Relaxed point defects in HgZn3S4 (I-42m)

Each is one defect in a periodic cell, named by the atoms that it adds and removes. Nearby atoms may have rearranged, and its site needn't be the most stable one. Unless it was free, the lattice is the bulk crystal's, which may come from another functional.

Zn in place of one S atom (Hg6S23Zn19, charge +2), loosely relaxed in r2SCAN+rVV10:
48
Lattice="2.7511 -8.2532 -5.4749 2.7511 8.2532 -5.4749 8.2532 -2.7511 5.4749" pbc="T T T"
Zn 5.517 -2.763 -8.248
Zn 8.49 -0.308 -7.967
Zn 5.197 2.982 -7.963
S 4.177 -4.191 -6.957
S 6.76 -1.301 -6.913
S 4.19 1.261 -6.924
Zn 5.715 -5.291 -5.754
Hg 2.761 -2.659 -5.496
Zn 5.507 0.025 -5.468
Zn 10.985 0.006 -5.462
Zn 5.508 5.484 -5.468
Hg 8.271 -2.787 -5.425
Hg 8.249 2.743 -5.398
Zn 4.206 -6.796 -3.974
S 6.724 -4.279 -4.015
S 12.298 -4.21 -4.015
S 4.225 -1.261 -4.034
S 9.718 -1.273 -4.031
S 6.782 1.272 -4.015
S 4.238 4.213 -4.027
Zn 8.268 -5.533 -2.768
Zn 5.476 -2.734 -2.765
Zn 10.973 -2.748 -2.759
Zn 2.745 0.007 -2.767
Zn 8.258 0.002 -2.733
Zn 5.526 2.75 -2.742
S 6.95 -6.955 -1.456
S 4.053 -4.058 -1.455
S 9.507 -4.037 -1.491
S 6.97 -1.493 -1.489
S 4.065 1.421 -1.471
S 9.547 1.479 -1.461
S 6.975 4.047 -1.452
S 9.532 -9.497 -1.442
S 1.506 -1.466 -1.447
Hg 10.876 5.371 -0.159
Zn 8.25 -2.752 -0.03
Hg 5.604 0.009 -0.011
Hg 10.955 0.024 0.048
Zn 8.26 2.751 -0.016
S 9.531 -6.925 1.401
S 6.987 -4.018 1.449
S 4.082 -1.478 1.399
S 9.523 -1.488 1.443
S 7.003 1.478 1.45
Zn 8.247 -5.483 2.732
Zn 5.523 -2.758 2.732
Zn 8.262 -0.019 2.711

Zn in place of one S atom (Hg6S23Zn19, charge +4), loosely relaxed in r2SCAN+rVV10:
48
Lattice="2.7511 -8.2532 -5.4749 2.7511 8.2532 -5.4749 8.2532 -2.7511 5.4749" pbc="T T T"
Zn 5.477 -2.825 -8.322
Zn 8.518 -0.437 -7.961
Zn 5.066 3.074 -7.973
S 4.154 -4.212 -6.991
S 6.723 -1.356 -6.981
S 4.189 1.26 -7.04
Zn 5.729 -5.231 -5.807
Hg 8.377 -2.705 -5.605
Zn 5.468 0.01 -5.617
Zn 11.012 -0.069 -5.346
Zn 5.427 5.505 -5.35
Hg 8.258 2.728 -4.674
S 12.274 -4.242 -4.052
S 4.157 -1.18 -4.139
S 4.191 4.129 -4.061
S 6.684 -4.307 -3.978
S 9.653 -1.308 -4.021
S 6.666 1.148 -4.016
Zn 5.415 -2.534 -2.863
Zn 8.451 -5.576 -2.835
Zn 10.966 -2.786 -2.811
Zn 2.7 0.017 -2.789
Zn 8.225 -0.044 -2.695
Zn 5.432 2.697 -2.739
Zn 8.248 5.5 -2.7
Zn 5.664 -5.319 -2.124
S 6.959 -7.002 -1.513
S 9.515 -4.05 -1.523
S 4.004 -3.999 -1.518
S 6.915 -1.498 -1.492
S 4.002 1.399 -1.454
S 9.544 1.462 -1.522
S 6.952 3.962 -1.492
S 9.491 -9.472 -1.436
S 1.541 -1.5 -1.444
Hg 10.758 5.244 -0.311
Hg 11.038 -5.433 -0.087
Zn 8.28 -2.723 -0.127
Hg 10.929 -0.05 -0.034
Hg 5.548 0.023 -0.037
Zn 8.278 2.702 -0.049
S 9.496 -6.862 1.341
S 4.114 -1.522 1.384
S 9.502 -1.508 1.401
S 7.042 1.398 1.378
S 7.078 -3.909 1.477
Zn 8.278 -5.483 2.745
Zn 8.269 -0.063 2.689

Zn in place of one S atom (Hg6S23Zn19, charge -2, atomic moments summing to 1.2 μB), relaxed in r2SCAN+rVV10:
48
Lattice="2.7511 -8.2532 -5.4749 2.7511 8.2532 -5.4749 8.2532 -2.7511 5.4749" pbc="T T T"
Zn 5.489 -2.556 -8.303
Zn 8.298 -0.089 -7.978
Zn 5.458 2.778 -8.003
S 4.15 -4.096 -7.138
S 6.83 -1.419 -6.789
S 4.166 1.253 -6.798
Zn 5.274 -5.665 -5.899
Hg 3.438 -7.483 -5.468
Zn 5.561 -0.038 -5.475
Hg 2.728 2.792 -5.402
Hg 8.16 -3.029 -5.087
S 12.48 -3.953 -4.203
S 4.225 -1.333 -4.062
S 6.834 1.27 -4.035
S 4.219 4.275 -3.994
S 6.278 -4.69 -3.941
S 9.812 -1.233 -3.948
Zn 4.632 -6.424 -3.491
Zn 8.179 -5.556 -2.786
Zn 11.087 -2.776 -2.778
Zn 2.711 -0.097 -2.79
Zn 5.593 2.803 -2.784
Zn 5.412 -2.837 -2.733
Zn 8.293 -0.005 -2.727
Zn 10.987 2.792 -2.699
S 4.089 1.43 -1.641
S 9.553 -9.537 -1.481
S 9.521 -4.068 -1.542
S 6.94 -1.513 -1.513
S 6.996 4.069 -1.479
S 1.415 -1.436 -1.425
S 9.526 1.494 -1.415
S 7.132 -7.014 -1.292
S 3.994 -3.927 -1.247
Hg 5.546 -5.522 -0.066
Zn 8.259 -2.781 -0.071
Hg 10.946 -5.562 -0.008
Hg 5.463 0.001 -0.029
Zn 8.351 2.929 0.009
Zn 8.407 -8.311 0.096
Zn 2.701 -2.601 0.085
S 6.96 1.556 1.339
S 6.998 -4.026 1.426
S 9.48 -1.488 1.436
S 4.079 -1.428 1.519
S 9.562 -6.941 1.57
Zn 5.548 -2.759 2.745
Zn 8.14 0.036 2.657

Zn in place of one S atom (Hg6S23Zn19, charge -4), loosely relaxed in r2SCAN+rVV10:
48
Lattice="2.7511 -8.2532 -5.4749 2.7511 8.2532 -5.4749 8.2532 -2.7511 5.4749" pbc="T T T"
Zn 5.511 -2.557 -8.212
Zn 5.371 2.626 -8.214
Zn 8.264 -0.247 -8.024
S 4.14 -4.15 -7.138
S 4.158 1.196 -6.753
S 6.934 -1.635 -6.636
Zn 5.204 -5.79 -5.854
Zn 5.619 -0.136 -5.524
Hg 2.746 2.763 -5.41
Hg 3.131 -7.247 -5.3
Hg 8.427 -3.392 -4.767
S 12.447 -3.988 -4.147
S 6.852 1.258 -4.106
S 4.205 -1.291 -4.029
S 9.873 -1.11 -3.981
S 4.193 4.28 -3.999
S 5.944 -4.791 -3.891
Zn 4.602 -6.621 -3.419
Zn 8.153 -5.36 -3.009
Zn 11.042 -2.714 -2.791
Zn 2.678 -0.06 -2.759
Zn 8.314 0.024 -2.767
Zn 5.617 2.798 -2.847
Zn 5.327 -2.865 -2.74
S 4.102 1.468 -1.664
S 9.465 -9.519 -1.569
S 6.937 -1.528 -1.581
S 7.067 4.035 -1.598
S 9.557 -4.055 -1.523
S 7.217 -6.941 -1.424
S 1.347 -1.355 -1.396
S 9.552 1.493 -1.409
S 3.866 -3.965 -1.295
Hg 5.507 -5.571 -0.277
Zn 8.251 -2.779 -0.108
Hg 5.435 -0.014 -0.07
Zn 8.411 -8.182 0.04
Hg 10.996 -5.531 -0.035
Zn 2.646 -2.596 0.035
Zn 8.333 2.923 -0.009
S 7.002 -4.088 1.319
S 6.956 1.515 1.288
S 4.119 -1.516 1.44
S 9.445 -1.488 1.421
S 9.558 -6.843 1.546
Zn 5.588 -2.822 2.619
Zn 8.115 0.033 2.637
Zn 8.242 -5.42 2.774

Zn in place of one S atom (Hg6S23Zn19, charge +1, atomic moments summing to 0.6 μB), relaxed in r2SCAN+rVV10:
48
Lattice="2.7511 -8.2532 -5.4749 2.7511 8.2532 -5.4749 8.2532 -2.7511 5.4749" pbc="T T T"
Zn 5.437 -2.68 -8.386
Zn 8.372 -0.267 -7.971
Zn 5.164 2.891 -7.954
S 4.115 -4.156 -7.125
S 6.723 -1.384 -6.889
S 4.128 1.206 -6.893
Zn 5.448 -5.504 -5.926
Hg 8.243 -2.842 -5.471
Zn 5.479 -0.027 -5.475
Zn 11.047 -0.125 -5.445
Hg 8.276 2.711 -5.389
Hg 3.444 -7.496 -5.221
S 12.476 -4.004 -4.228
S 6.524 -4.494 -4.057
S 4.168 -1.343 -4.085
S 9.671 -1.349 -4.023
S 6.774 1.23 -4.041
S 4.228 4.219 -4.046
Zn 4.839 -6.206 -3.362
Zn 8.257 -5.598 -2.779
Zn 11.038 -2.858 -2.845
Zn 5.413 -2.783 -2.782
Zn 2.678 -0.095 -2.797
Zn 5.527 2.748 -2.791
Zn 8.234 -0.042 -2.726
Zn 10.975 2.816 -2.662
Zn 8.302 5.494 -2.693
S 4.059 1.378 -1.594
S 9.498 -4.076 -1.549
S 6.908 -1.54 -1.517
S 9.519 1.444 -1.469
S 6.964 4.006 -1.465
S 9.606 -9.607 -1.388
S 7.004 -7.028 -1.398
S 3.996 -4.079 -1.423
S 1.39 -1.374 -1.372
Hg 10.94 -5.538 -0.056
Zn 8.233 -2.788 -0.086
Zn 2.685 -2.681 -0.012
Hg 5.529 0.005 -0.03
Zn 8.378 2.845 -0.007
Hg 10.932 0.009 0.07
S 6.976 -4.027 1.434
S 4.058 -1.48 1.448
S 9.472 -1.521 1.412
S 6.995 1.506 1.356
S 9.472 -6.952 1.462
Zn 8.13 -0.057 2.664

Zn in place of one S atom (Hg6S23Zn19, charge +3, atomic moments summing to 0.5 μB), relaxed in r2SCAN+rVV10:
48
Lattice="2.7511 -8.2532 -5.4749 2.7511 8.2532 -5.4749 8.2532 -2.7511 5.4749" pbc="T T T"
Zn 5.486 -2.798 -8.29
Zn 8.381 -0.262 -8.042
Zn 5.192 2.95 -8.007
S 4.16 -4.199 -6.969
S 6.722 -1.334 -6.939
S 4.195 1.254 -6.94
Zn 5.741 -5.258 -5.823
Hg 8.38 -2.674 -5.586
Hg 2.77 -2.672 -5.507
Zn 5.49 -0.001 -5.5
Zn 11.007 -0.05 -5.396
Zn 5.469 5.5 -5.411
Hg 8.282 2.754 -5.111
S 6.697 -4.296 -3.997
S 12.283 -4.209 -4.025
S 9.678 -1.28 -3.998
S 4.202 -1.25 -4.048
S 6.743 1.223 -4.011
S 4.222 4.177 -4.042
Zn 5.21 -5.802 -2.823
Zn 8.359 -5.529 -2.768
Zn 10.98 -2.753 -2.757
Zn 5.478 -2.631 -2.759
Zn 2.726 0.012 -2.776
Zn 5.496 2.727 -2.751
Zn 8.229 0.002 -2.687
Zn 8.237 5.504 -2.725
S 6.927 -6.931 -1.454
S 4.095 -4.091 -1.463
S 9.517 -4.028 -1.482
S 1.532 -1.499 -1.456
S 6.962 -1.486 -1.453
S 4.054 1.405 -1.476
S 9.544 1.482 -1.474
S 6.966 3.998 -1.468
S 9.502 -9.484 -1.446
Hg 10.777 5.259 -0.291
Zn 8.264 -2.742 -0.038
Hg 5.568 0.012 -0.002
Hg 10.946 -0.005 0.007
Zn 8.265 2.736 -0.012
S 9.529 -6.92 1.387
S 4.063 -1.476 1.415
S 9.52 -1.488 1.437
S 7.006 1.453 1.433
S 7.029 -3.962 1.497
Zn 8.265 -5.504 2.733
Zn 8.261 -0.035 2.702

Zn in place of one S atom (Hg6S23Zn19, charge -1, atomic moments summing to 0.6 μB), loosely relaxed in r2SCAN+rVV10:
48
Lattice="2.7511 -8.2532 -5.4749 2.7511 8.2532 -5.4749 8.2532 -2.7511 5.4749" pbc="T T T"
Zn 5.492 -2.576 -8.329
Zn 8.369 -0.036 -7.976
Zn 5.454 2.75 -7.977
S 4.172 -4.096 -7.127
S 6.821 -1.318 -6.856
S 4.127 1.253 -6.81
Zn 5.363 -5.632 -5.917
Hg 3.477 -7.405 -5.512
Zn 5.496 -0.027 -5.46
Zn 11.109 -0.114 -5.356
Hg 2.707 2.805 -5.377
Hg 8.07 -2.917 -5.312
S 12.48 -3.957 -4.199
S 4.202 -1.366 -4.069
S 6.462 -4.602 -3.982
S 9.687 -1.358 -4.003
S 6.817 1.258 -4.045
S 4.234 4.267 -3.999
Zn 4.683 -6.347 -3.5
Zn 11.061 -2.81 -2.778
Zn 2.711 -0.109 -2.782
Zn 5.592 2.793 -2.789
Zn 8.238 -5.608 -2.73
Zn 5.429 -2.828 -2.734
Zn 8.267 -0.02 -2.73
Zn 10.992 2.781 -2.682
S 4.116 1.407 -1.645
S 9.545 -9.544 -1.461
S 9.53 -4.086 -1.506
S 6.945 -1.526 -1.5
S 1.403 -1.425 -1.409
S 9.514 1.473 -1.431
S 6.95 4.082 -1.425
S 4.001 -3.931 -1.268
S 7.115 -7.004 -1.245
Hg 10.928 -5.626 0.014
Hg 5.528 -5.482 -0.011
Zn 8.264 -2.786 -0.05
Hg 5.488 0 -0.016
Zn 8.371 2.913 0.009
Zn 2.7 -2.603 0.07
S 6.984 1.544 1.346
S 6.995 -4.018 1.457
S 9.486 -1.493 1.45
S 4.066 -1.416 1.515
S 9.531 -6.998 1.586
Zn 8.151 0.025 2.675
Zn 5.528 -2.747 2.76

Hg in place of one S atom (Hg17S63Zn48, charge +2), relaxed in r2SCAN+rVV10:
128
Lattice="0 -11.0042 -10.9497 -11.0042 0 -10.9497 11.0042 0 -10.9497" pbc="T T T"
S -1.293 -9.74 -28.8
Zn 0.018 -10.986 -27.328
Hg 2.739 -8.266 -27.294
Zn -0.005 -5.473 -27.335
S -4.214 -9.745 -25.921
S 1.281 -9.727 -25.881
S -1.279 -6.781 -25.909
Zn 5.5 -8.251 -24.627
Zn -0.007 -8.245 -24.613
Zn -2.75 -5.493 -24.627
Zn 2.753 -5.503 -24.627
S -6.935 -9.571 -23.376
S -1.476 -9.53 -23.342
S 4.026 -9.521 -23.345
S -4.024 -6.984 -23.345
S 1.485 -6.981 -23.347
S -1.474 -4.018 -23.337
Hg -5.406 -10.995 -21.916
Hg 0.014 -10.999 -21.913
Zn 2.752 -8.254 -21.881
Zn 8.206 -8.251 -21.875
Zn -2.732 -8.243 -21.89
Hg -5.465 -5.482 -21.914
Hg -0.003 -5.519 -21.926
Hg 5.488 -5.516 -21.915
Zn -2.77 -2.772 -21.877
Zn 2.752 -2.794 -21.876
Hg -9.552 -9.547 -20.419
S -4.007 -9.535 -20.436
S 1.471 -9.536 -20.444
S 6.952 -9.535 -20.443
S -6.992 -6.995 -20.431
S -1.461 -6.969 -20.441
S 4.034 -6.968 -20.439
S -4.036 -4.039 -20.423
S 1.47 -4.05 -20.444
S -1.479 -1.475 -20.402
Zn 2.751 -10.999 -19.166
Zn 8.206 -10.986 -19.157
Zn -5.473 -8.275 -19.174
Zn 0.008 -8.255 -19.166
Zn 5.492 -8.248 -19.155
Zn -2.742 -5.518 -19.155
Zn 2.755 -5.51 -19.155
Zn 0.017 -2.792 -19.162
Zn 10.653 -7.957 -18.859
Zn 3.045 -0.343 -18.863
S -1.264 -9.731 -17.876
S 4.233 -9.733 -17.875
S -4.24 -6.786 -17.882
S 1.275 -6.775 -17.874
S 6.779 -6.771 -17.876
S -6.784 -4.245 -17.884
S -1.278 -4.227 -17.873
S 4.233 -4.223 -17.874
S -4.227 -1.285 -17.871
S 1.264 -1.29 -17.852
S -6.778 -9.71 -17.844
S -9.71 -6.78 -17.845
Hg -2.741 -8.255 -16.466
Hg 2.764 -8.245 -16.466
Hg 8.2 -8.217 -16.377
Zn -5.502 -5.504 -16.42
Zn -0.003 -5.51 -16.423
Zn 5.508 -5.496 -16.408
Hg -2.752 -2.756 -16.439
Hg 2.786 -2.798 -16.38
Zn -5.509 -0.01 -16.423
Zn 5.532 -0.006 -16.383
S -4.211 -9.701 -14.969
S 1.29 -9.714 -14.984
S -6.78 -6.78 -14.965
S -1.293 -6.785 -14.98
S 4.221 -6.789 -14.971
S -9.703 -4.212 -14.969
S -4.221 -4.221 -14.98
S 1.268 -4.218 -14.97
S 6.791 -4.217 -14.964
S -6.786 -1.294 -14.979
S -1.28 -1.284 -14.985
S 4.227 -1.285 -14.958
Zn 2.751 -11.001 -13.739
Zn 0.001 -8.255 -13.74
Zn 5.535 -8.248 -13.72
Zn -2.757 -5.503 -13.697
Zn 2.765 -5.476 -13.717
Zn -5.503 -2.758 -13.698
Zn 5.514 -2.758 -13.676
Zn 10.999 -2.773 -13.709
Zn 0.002 -2.733 -13.687
Zn -2.728 -0.004 -13.685
Zn 2.765 -0.01 -13.664
Zn 8.229 -0.005 -13.708
S -1.493 -9.486 -12.409
S -4.027 -6.973 -12.401
S 1.436 -6.939 -12.426
S -6.975 -4.025 -12.4
S -1.484 -4.016 -12.419
S 4.029 -4.034 -12.39
S -9.487 -1.491 -12.41
S -4.015 -1.487 -12.42
S 1.482 -1.482 -12.395
S 6.987 -1.477 -12.388
Zn 3.014 -7.994 -11.232
Hg 10.752 -0.252 -11.225
Hg 0.012 -5.411 -10.967
Hg 5.487 -0.009 -10.976
Zn -2.738 -2.74 -10.945
Zn 2.766 -2.739 -10.94
S -1.501 -6.912 -9.535
S -4.032 -4.03 -9.522
S 1.47 -4.01 -9.487
S -6.914 -1.498 -9.534
S -1.464 -1.464 -9.5
S 4.037 -1.463 -9.491
Zn -2.783 -5.455 -8.203
Zn 2.73 -5.477 -8.227
Zn -5.457 -2.781 -8.202
Zn -0.008 -2.732 -8.201
Zn 5.488 -2.748 -8.206
Zn -2.731 -0.009 -8.201
S -1.271 -4.224 -6.917
S -4.223 -1.27 -6.916
S 1.275 -1.267 -6.925
Hg -2.75 -2.751 -5.479
Hg 2.753 -2.747 -5.516
Zn -0.001 -0.002 -5.467
S -1.28 -1.278 -4.011
